Relaxed structures: amorphous In42Sn24Ge22Zn12 oxide

A learned potential made each cell by melting and quenching, and DFT then relaxed it at 0 K.

A cell of the glass, with its volume free (Ge8In16O63Sn9Zn5), relaxed in r2SCAN+rVV10:
101
Lattice="10.8786 0 0 0 10.8786 0 0 0 10.8786" pbc="T T T"
In 6.234 1.922 0.39
O 7.945 3.427 0.415
O 1.54 5.292 0.393
In 8.662 7.76 0.351
O 10.621 2.358 0.493
Ge 5.573 8.902 0.54
O 9.989 9.421 0.854
Sn 1.421 1.252 1.121
O 5.082 3.55 1.213
O 8.436 1.007 1.285
O 7.142 8.871 1.333
O 3.321 0.874 1.545
O 4.01 6.174 1.502
O 1.261 8.209 1.562
O 5.935 0.397 1.814
O 4.372 9.075 1.806
Sn 9.196 2.749 1.998
Zn 0.589 5.84 1.964
Ge 5.307 5.11 2.081
O 6.79 5.985 2.193
O 9.784 7.159 2.211
O 1.722 2.825 2.424
Zn 3.714 2.777 2.51
Ge 10.601 8.905 2.507
O 0.688 10.736 2.506
In 7.686 10.519 2.629
O 10.155 4.47 2.709
In 2.97 7.798 2.707
O 7.497 3.313 3.009
Sn 4.374 10.782 2.981
In 8.512 5.741 3.272
O 1.875 6.095 3.462
O 9.21 9.581 3.545
O 4.537 4.476 3.599
O 9.983 1.913 3.654
O 4.517 1.609 3.992
O 3.025 9.688 4.005
Sn 0.66 3.028 4.142
O 0.534 8.639 4.134
O 4.231 7.02 4.177
O 7.277 0.853 4.431
Ge 3.237 5.472 4.431
Sn 1.275 10.552 4.436
O 5.676 9.599 4.646
O 8.208 7.255 4.832
Sn 7.106 2.877 4.878
O 2.417 3.842 4.87
O 1.72 1.469 5.086
O 8.015 4.713 5.195
Zn 3.628 2.255 5.54
In 9.611 8.75 5.5
Ge 6.715 10.61 5.653
O 10.793 3.776 5.912
In 4.762 8.025 5.857
O 5.523 3.183 6.11
Ge 7.632 6.175 6.085
O 3.185 5.77 6.221
O 0.426 10.217 6.255
O 5.917 6.266 6.473
O 10.721 7.259 6.52
O 7.984 9.716 6.493
O 8.006 2.255 6.591
Zn 1.386 8.243 6.846
In 1.725 4.277 6.891
O 3.158 8.788 6.971
O 5.843 0.352 7.073
Zn 4.662 4.723 7.095
In 9.815 2.626 7.396
O 3.363 2.956 7.494
O 8.228 6.544 7.687
O 5.605 8.534 7.885
In 6.376 2.272 7.962
O 0.914 2.3 8.137
Sn 0.78 0.209 8.157
In 10.251 6.407 8.336
O 9.739 0.703 8.398
O 2.894 0.28 8.489
In 7.031 10.083 8.525
O 1.176 5.294 8.554
O 0.724 9.12 8.552
O 6.847 4.204 8.681
O 4.414 5.556 8.831
In 6.255 6.57 8.805
Sn 3.887 9.286 8.784
Ge 3.284 1.995 9.007
O 9.643 4.177 9.032
O 4.942 2.067 9.508
O 7.366 1.131 9.566
O 8.425 9.257 9.694
Ge 8.083 4.42 9.884
In 0.715 3.827 10.074
O 2.755 8.198 10.051
O 5.232 10.107 10.096
O 10.471 7.178 10.215
O 7.821 6.104 10.274
O 0.842 0.001 10.432
In 9.267 0.268 10.403
O 2.343 2.492 10.403
In 3.279 6.101 10.427
O 5.351 7.47 10.466
Sn 0.817 8.759 10.528

A cell of the glass, with its volume free (Ge9In16O64Sn9Zn4), relaxed in r2SCAN+rVV10:
102
Lattice="10.9592 0 0 0 10.9592 0 0 0 10.9592" pbc="T T T"
In 9.472 4.001 0.339
Ge 8.765 0.526 0.404
O 2.847 0.646 0.36
O 7.283 4.254 0.527
O 7.322 10.204 0.532
Ge 5.528 10.307 0.621
O 2.418 3.524 0.667
Sn 0.274 7.503 0.729
O 10.674 0.703 0.805
O 4.889 8.676 0.907
O 5.209 2.974 1.153
O 9.882 6.071 1.188
Sn 1.326 10.675 1.333
In 8.083 8.112 1.537
O 4.372 5.693 1.565
O 10.159 8.973 1.629
Sn 3.519 1.98 1.717
O 1.894 7.012 1.739
O 5.113 0.381 2.02
O 8.307 1.28 1.985
Ge 4.962 7.291 1.951
In 2.447 5.001 2.127
O 6.627 6.773 2.107
O 10.307 3.652 2.218
In 6.319 4.58 2.388
O 1.829 1.263 2.683
O 2.065 9.687 2.872
O 3.378 3.411 3.125
O 7.842 9.6 3.099
Sn 9.945 5.46 3.221
In 6.823 0.405 3.415
In 9.842 1.966 3.359
O 9.096 7.306 3.385
O 8.117 4.594 3.583
O 4.339 7.668 3.577
O 1.048 5.502 3.65
Sn 9.746 9.225 3.684
O 10.713 0.059 3.784
In 2.179 7.844 3.828
O 6.207 2.218 4.298
Sn 1.761 0.124 4.426
O 5.453 4.834 4.353
O 0.413 8.491 4.682
O 3.654 1.007 4.766
In 4.269 3.033 4.93
O 10.951 2.971 4.888
O 8.456 1.256 4.958
Sn 4.806 6.463 5.219
O 5.871 10.23 5.2
O 9.982 5.739 5.334
O 2.9 9.607 5.436
In 7.904 5.456 5.523
O 2.817 6.638 5.464
In 1.177 4.876 5.649
O 6.652 7.107 5.551
O 8.96 9.222 5.595
Ge 4.276 10.663 5.824
Ge 7.125 2.335 5.867
Zn 7.03 8.894 6.025
O 1.211 0.9 6.212
In 10.361 7.688 6.299
O 3.011 3.931 6.358
Ge 0.189 2.293 6.504
O 8.073 3.682 6.545
O 5.509 2.98 6.652
In 8.969 10.931 6.744
O 4.733 6.019 7.236
O 0.819 6.407 7.225
O 7.345 1.228 7.272
O 0.384 3.822 7.344
O 4.443 0.179 7.491
O 9.972 1.552 7.648
In 2.813 6.719 7.705
O 8.923 6.941 7.717
Sn 4.437 4.073 7.944
O 10.533 9.254 7.873
O 7.515 9.604 7.878
Zn 6.241 0.219 8.541
In 10.383 5.448 8.466
Zn 8.193 2.733 8.564
O 2.545 8.44 8.614
O 1.41 10.776 8.945
O 2.9 4.99 9.036
Sn 8.844 8.57 9.026
Ge 1.006 9.057 9.099
In 3.283 0.736 9.197
O 1.642 2.303 9.204
O 8.766 4.513 9.304
O 4.285 2.647 9.446
O 5.856 4.608 9.365
In 10.908 1.107 9.558
O 10.774 7.576 9.717
O 6.833 1.846 9.808
O 9.33 10.419 9.934
Ge 1.915 3.842 9.964
Zn 7.323 5.73 9.989
O 5.015 10.657 9.973
O 0.4 4.706 10.234
O 9.233 2.069 10.374
O 7.875 7.527 10.44
Ge 5.887 3.157 10.468
O 1.306 9.141 10.957

A cell of the glass, with its volume free (Ge8In16O63Sn9Zn5), relaxed in r2SCAN+rVV10:
101
Lattice="10.8463 0 0 0 10.8463 0 0 0 10.8463" pbc="T T T"
O 10.227 5.462 0.018
O 10.314 2.124 0.148
Sn 3.521 3.342 0.109
Zn 0.557 0.237 0.223
Ge 0.097 3.798 0.364
Ge 8.259 10.146 0.437
O 4.382 10.789 0.395
In 5.65 8.688 0.517
O 3.476 8.268 0.718
O 4.495 4.954 0.848
In 0.557 7.095 0.778
O 1.77 3.851 0.993
O 7.574 3.379 1.111
O 7.541 0.698 1.282
O 7.89 8.623 1.31
O 9.825 10.651 1.404
Sn 6.666 5.152 1.584
O 5.847 6.965 1.58
In 5.582 1.107 1.661
Zn 3.29 9.908 1.839
O 1.512 10.496 1.824
In 9.063 1.925 1.929
In 3.735 6.566 1.92
O 3.88 2.457 1.969
O 10.281 3.7 2.152
O 1.721 6.336 2.343
O 10.356 7.902 2.443
O 5.418 9.806 2.389
Zn 1.321 4.458 2.83
O 8.089 5.839 2.975
Sn 0.07 9.784 3.004
Sn 8.437 7.999 3.203
O 5.587 4.869 3.35
O 6.057 2.182 3.352
Sn 4.365 3.256 3.797
O 4.073 7.578 3.759
O 3.431 10.549 3.779
Zn 9.282 4.149 3.908
O 9.162 9.791 4.03
O 0.479 0.644 4.115
O 8.776 2.076 4.098
O 3.085 4.85 4.293
Sn 5.195 9.415 4.325
O 2.515 2.423 4.405
Ge 2.216 0.713 4.503
O 0.266 4.629 4.458
O 6.776 8.002 4.454
O 1.089 8.734 4.685
In 6.785 5.874 4.797
Ge 3.67 6.37 4.975
O 9.244 7.089 4.994
Sn 6.928 1.832 5.115
In 0.419 6.654 5.073
O 6.208 10.837 5.19
In 9.731 0.591 5.574
O 5.288 2.971 5.65
O 7.873 4.186 5.58
O 2.362 6.989 5.944
In 1.196 3.615 6.071
O 5.012 6.086 6.063
Ge 2.266 8.909 6.085
O 4.122 8.9 6.08
O 2.174 10.78 6.12
O 8.059 1.328 6.728
In 8.639 8.082 6.713
O 0.037 1.984 6.813
O 0.545 5.422 6.901
O 9.818 9.819 6.93
O 2.714 2.692 7.079
O 7.331 6.359 7.07
Ge 7.801 4.661 7.324
In 5.476 7.774 7.364
O 6.996 9.107 7.404
In 4.637 3.093 7.638
O 1.521 8.69 7.691
In 1.974 1 7.938
O 6.561 3.763 8.195
In 7.264 0.12 8.349
O 5.305 1.09 8.276
O 9.211 4.39 8.283
O 9.864 7.425 8.4
In 9.958 2.278 8.749
Sn 10.622 9.315 8.717
Sn 0.05 5.653 8.806
O 3.292 10.213 8.796
O 0.395 0.441 9.086
O 3.889 4.292 9.168
O 4.736 7.516 9.254
O 0.595 3.726 9.38
O 8.014 1.956 9.488
In 2.7 8.295 9.542
Ge 4.285 0.573 9.632
O 9.007 10.155 9.642
O 2.924 1.741 9.842
Zn 5.009 5.694 9.794
O 1.631 6.492 9.815
Ge 6.987 3.258 10.145
O 6.655 10.022 10.216
O 6.822 5.086 10.339
O 0.74 8.938 10.462
O 5.458 2.41 10.601

A cell of the glass, with its volume free (Ge8In16O62Sn9Zn4), relaxed in r2SCAN+rVV10:
99
Lattice="10.8686 0 0 0 10.8686 0 0 0 10.8686" pbc="T T T"
O 6.313 1.791 0.047
O 9.344 10.269 0.462
O 10.222 5.016 0.576
O 3.063 8.197 0.705
Ge 9.056 3.651 0.76
O 3.524 2.812 0.907
In 7.264 10.849 0.875
O 3.117 0.109 0.981
Sn 5.642 3.297 1.203
O 5.658 6.871 1.454
O 7.502 3.961 1.563
O 5.349 9.953 1.571
O 0.651 7.632 1.721
In 9.475 8.353 1.691
Zn 10.366 0.809 1.811
O 2.16 5.363 1.794
O 7.54 8.885 1.822
Zn 3.771 6.539 1.879
O 10.015 2.804 2.029
Ge 4.397 0.448 2.217
Ge 2.999 3.828 2.241
Sn 0.18 5.661 2.252
In 2.24 9.184 2.418
O 4.583 4.545 2.525
O 5.389 1.793 2.616
O 8.385 0.692 2.659
O 9.211 6.455 2.703
O 0.862 10.741 2.817
Sn 6.043 8.197 2.947
O 1.876 2.957 3.182
O 4.052 7.835 3.373
O 3.554 10.698 3.646
O 9.594 9.147 3.687
In 9.093 2.369 3.829
O 0.023 5.066 4.136
O 1.537 8.261 4.211
O 6.111 9.786 4.23
In 1.826 0.959 4.335
O 7.044 7.08 4.388
In 8.052 10.368 4.437
Sn 8.794 5.929 4.591
O 8.259 3.997 4.671
Ge 10.829 8.68 4.813
O 0.074 2.022 4.934
Zn 3.143 7.274 5.011
In 1.405 3.853 5.174
O 3.175 5.335 5.419
O 8.329 1.23 5.53
O 2.843 2.375 5.516
O 10.146 7.208 5.583
In 4.67 10.264 5.642
O 5.78 3.913 5.68
O 10.846 10.007 6.006
O 2.648 10.594 6.136
O 8.025 9.152 6.323
O 4.824 8.288 6.382
Ge 4.403 4.567 6.479
In 6.691 7.317 6.501
Sn 7.555 3.617 6.608
O 8.024 5.691 6.563
In 10.118 1.209 6.704
O 2.151 7.754 6.771
O 5.181 0.799 7.051
O 0.919 4.425 7.087
In 0.561 6.404 7.161
O 9.384 3.047 7.287
In 3.133 1.628 7.379
O 5.065 5.97 7.471
Sn 1.493 9.721 7.578
Ge 9.101 9.04 7.688
O 3.728 3.651 7.813
O 10.723 8.349 7.93
O 1.008 0.851 7.954
Sn 3.797 7.486 8.024
O 6.712 2.931 8.263
O 8.08 7.827 8.521
O 9.36 10.65 8.5
O 10.186 5.729 8.709
O 3.214 9.309 8.65
Sn 5.875 1.299 8.929
In 10.642 3.671 8.871
O 2.397 6.432 9.169
O 3.839 1.141 9.327
Zn 3.122 4.536 9.455
Ge 9.028 6.682 9.542
O 5.17 7.771 9.52
O 1.606 3.43 9.783
O 0.98 9.655 9.795
O 6.276 10.37 9.78
Ge 10.429 10.678 9.992
O 9.113 2.895 10.087
O 7.775 5.696 10.21
In 4.338 9.637 10.445
O 4.901 4.638 10.528
Sn 5.955 6.277 10.489
In 1.284 7.656 10.503
In 2.251 1.643 10.593
O 9.95 7.728 10.568
O 0.259 1.176 10.817

A cell of the glass, with its volume free (Ge8In16O63Sn9Zn5), relaxed in r2SCAN+rVV10:
101
Lattice="10.8919 0 0 0 10.8919 0 0 0 10.8919" pbc="T T T"
O 1.754 5.503 0.066
O 8.46 1.335 0.192
Sn 7.743 10.338 0.261
O 4.012 7.818 0.413
O 1.37 8.073 0.443
O 9.483 3.53 0.45
O 1.483 2.341 0.586
O 6.704 6.281 0.635
In 5.555 4.441 0.949
Ge 5.652 7.645 0.947
O 0.257 10.822 0.949
O 3.663 3.651 0.953
In 0.251 6.435 1.217
O 3.858 0.902 1.486
Ge 8.389 2.953 1.733
O 6.627 2.769 1.787
Zn 2.834 8.272 1.857
Sn 2.574 2.542 2.209
O 7.29 10.58 2.3
O 10.335 8.614 2.429
Ge 0.426 10.052 2.487
O 5.246 8.024 2.644
In 5.558 1.159 2.836
O 9.318 1.887 2.808
O 8.721 4.387 2.822
O 5.702 5.207 2.949
O 1.229 3.795 3.002
O 2.07 9.632 2.985
O 3.053 6.698 3.073
O 7.936 7.306 3.069
O 0.08 6.245 3.278
O 3.939 2.572 3.675
Zn 10.333 3.543 3.715
Ge 4.663 6.413 3.776
Sn 8.573 0.33 3.911
O 10.586 10.841 3.909
Sn 7.509 5.552 3.985
Sn 9.676 7.705 4.078
In 6.449 8.844 4.2
O 4.894 10.473 4.216
In 1.78 5.521 4.266
O 2.003 1.113 4.495
O 6.923 1.307 4.5
O 8.399 9.353 4.736
In 2.925 10.099 4.892
O 3.99 5.258 5.013
O 5.903 6.966 4.955
O 8.951 6.207 5.24
Ge 2.905 2.425 5.297
O 7.212 4.026 5.253
O 1.988 3.876 5.542
O 10.306 2.96 5.608
Zn 5.396 3.915 5.686
In 0.225 0.895 5.816
O 2.99 8.266 5.847
O 10.625 8.212 5.853
In 5.605 0.648 6.112
O 9.046 0.619 6.106
O 4.372 2.372 6.211
O 1.507 6.295 6.317
In 8.385 2.777 6.447
O 6.283 9.536 6.46
O 1.332 10.129 6.636
Ge 1.332 8.149 6.68
O 1.717 1.898 7.019
In 3.56 5.906 6.977
Zn 9.456 6.745 7.001
O 3.872 10.699 7.038
In 8.261 9.805 7.166
In 0.835 3.979 7.274
Zn 4.618 8.888 7.315
O 6.695 1.87 7.37
O 5.391 4.892 7.381
O 10.07 5.115 7.72
O 8.733 8.078 8.122
Sn 2.316 0.394 8.23
O 4.1 7.403 8.29
O 2.505 4.731 8.406
O 1.249 8.113 8.494
O 8.8 2.805 8.594
Ge 5.953 4.893 9
O 7.623 5.543 9.024
O 7.873 10.732 9.043
O 0.451 0.283 9.12
Sn 7.205 1.732 9.296
O 0.419 3.353 9.367
O 3.352 1.964 9.478
Sn 9.489 4.497 9.518
In 2.738 7.018 9.833
O 3.172 10.301 9.837
O 6.308 3.406 9.956
In 8.125 7.377 10.038
O 4.646 5.37 10.073
In 0.278 9.332 10.101
Sn 2.381 3.754 10.186
O 5.834 0.663 10.507
Ge 4.064 0.733 10.606
In 10.612 1.666 10.609
O 9.783 6.194 10.575
O 6.552 8.768 10.81
O 9.224 9.028 10.82

A cell of the glass, with its volume free (Ge9In16O64Sn9Zn4), relaxed in r2SCAN+rVV10:
102
Lattice="11.0952 0 0 0 11.0952 0 0 0 11.0952" pbc="T T T"
O 6.469 5.336 0.136
O 1.922 8.003 0.12
O 0.218 1.456 0.202
Sn 5.773 7.197 0.217
In 8.907 9.39 0.437
O 7.234 2.792 0.619
O 4.574 9.001 0.593
Sn 3.801 2.664 1.025
O 1.216 5.452 0.959
O 10.933 9.951 1.043
In 0.603 3.365 1.08
O 3.695 6.566 1.107
O 4.405 0.819 1.243
Ge 3.168 8.25 1.426
Ge 10.937 0.48 1.69
O 9.344 1.313 1.712
O 9.618 6.747 1.828
O 7.75 9.627 2.119
O 6.13 7.118 2.198
Ge 6.77 2.923 2.309
O 2.447 3.405 2.256
O 5.147 3.598 2.262
Zn 8.215 0.232 2.795
O 0.924 1.278 2.812
O 10.601 4.131 2.754
In 2.552 5.387 2.755
O 2.634 9.027 2.842
Ge 10.497 5.87 3.052
O 7.597 4.214 3.208
O 6.992 1.554 3.374
O 0.962 6.597 3.502
Sn 6.767 8.532 3.452
O 10.015 10.957 3.699
In 5.883 5.396 3.761
O 4.03 6.189 3.879
O 5.269 9.73 3.917
Zn 0.952 8.351 4.455
O 4.098 0.819 4.597
In 9.035 3.685 4.611
O 7.084 6.963 4.642
Zn 6.047 0.43 4.696
O 9.73 5.643 4.653
Sn 3.445 9.9 4.716
Sn 0.458 0.919 4.774
O 7.664 9.89 4.841
O 1.465 10.294 4.843
O 10.054 8.384 4.882
O 5.407 3.677 5.137
O 2.461 4.19 5.063
Ge 9.401 9.989 5.071
O 10.646 2.698 5.336
Sn 3.685 2.584 5.413
O 2.653 8.134 5.482
Zn 3.117 6.118 5.559
O 1.839 1.823 5.932
In 8.754 6.939 5.901
O 10.108 0.037 6.202
Sn 0.979 3.757 6.434
O 6.684 1.018 6.471
O 8.155 3.909 6.588
O 4.35 9.842 6.732
O 1.658 5.798 6.867
O 4.43 6.607 6.936
In 6.316 3.018 7.02
O 4.258 2.627 7.367
O 10.605 4.839 7.361
O 7.213 6.942 7.413
O 10.085 7.425 7.467
In 3.269 8.27 7.522
In 6.167 10.442 7.58
O 8.082 9.613 7.742
Ge 0.456 6.537 7.941
Ge 5.695 6.379 8.091
In 9.41 0.083 8.223
O 1.572 3.143 8.242
Sn 9.182 3.963 8.429
O 1.49 8.031 8.45
O 5.725 4.674 8.566
O 9.958 2.106 8.687
O 0.275 10.809 8.727
In 8.459 7.83 8.883
In 3.446 3.746 8.959
O 7.512 2.977 9.203
O 5.205 7.535 9.34
In 1.186 1.436 9.4
O 8.649 5.669 9.353
O 5.747 11.009 9.481
O 3.257 5.662 9.663
O 0.512 5.975 9.66
In 0.761 9.357 10.073
O 2.502 10.775 10.083
O 8.734 11.059 10.246
Ge 6.431 3.884 10.304
O 10.078 8.149 10.27
O 4.882 3.042 10.414
O 2.361 2.814 10.694
Ge 2.006 6.237 10.684
O 7.462 8.082 10.737
Sn 4.345 10.791 10.738
In 9.036 1.94 10.8
O 10.025 3.856 10.843
In 9.858 5.968 11.033
